Relaxed structures: P63/mmc C(0001) on Fm-3m AcH2(111)

3 cells of C(0001) on 1 of AcH2(111), with [01-10] along [10-1]; the film is strained by −1.9% and −1.9% in the plane and +0.1% along its normal. The learned potential PET-MAD placed the film on the substrate, for up to three pairs of terminations. DFT then relaxed up to 6 Å on each side of the interface, with the rest of the substrate held and the rest of the film rigid, and the same atoms of each slab alone.

The interface (Ac4C24H8), relaxed in r2SCAN+rVV10:
36
Lattice="4.1728 0 0 -2.0864 3.6138 0 0 0 38.4" pbc="T T F"
H -0.007 2.416 7.191
Ac 4.166 0.003 7.946
H 2.071 1.207 8.76
H 0.005 0.005 10.431
Ac 2.088 1.206 11.315
H 0 2.409 12.114
H 2.086 1.205 13.817
Ac -0.003 2.412 14.656
H 4.17 0.003 15.57
H -0.006 2.419 17.245
Ac -0.005 0.009 18.114
H 2.081 1.214 18.246
C 1.379 0.018 20.837
C 2.771 0.02 20.839
C 0.684 1.224 20.838
C 3.465 1.222 20.838
C -1.402 2.429 20.837
C 1.379 2.428 20.839
C 0.007 0.048 24.171
C 2.789 0.049 24.171
C 0.702 1.253 24.171
C 2.093 1.253 24.171
C -1.384 2.458 24.171
C 0.007 2.458 24.17
C 1.406 0.011 27.52
C 2.797 0.011 27.52
C -0.681 1.216 27.52
C 0.711 1.215 27.52
C -1.376 2.42 27.52
C 1.406 2.42 27.52
C 2.77 0.006 31.049
C 4.161 0.006 31.048
C 0.684 1.21 31.049
C 2.075 1.211 31.048
C -0.012 2.415 31.048
C 2.77 2.415 31.049

The strained slab of P63/mmc C(0001) alone (C24), relaxed in r2SCAN+rVV10:
24
Lattice="4.1728 0 0 -2.0864 3.6138 0 0 0 24" pbc="T T F"
C 1.397 0.029 6.794
C 2.787 0.028 6.794
C -0.69 1.233 6.794
C 0.701 1.232 6.794
C -1.386 2.437 6.794
C 1.397 2.438 6.794
C 0.031 0.055 10.269
C 2.814 0.055 10.269
C 0.727 1.26 10.269
C 2.118 1.26 10.269
C -1.359 2.465 10.269
C 0.031 2.464 10.269
C 1.452 0.051 13.737
C 2.843 0.051 13.738
C -0.635 1.255 13.737
C 0.757 1.255 13.738
C -1.33 2.46 13.738
C 1.452 2.46 13.737
C 0.034 0.046 17.266
C 2.816 0.045 17.266
C 0.729 1.25 17.266
C 2.12 1.25 17.266
C -1.357 2.455 17.266
C 0.034 2.455 17.266
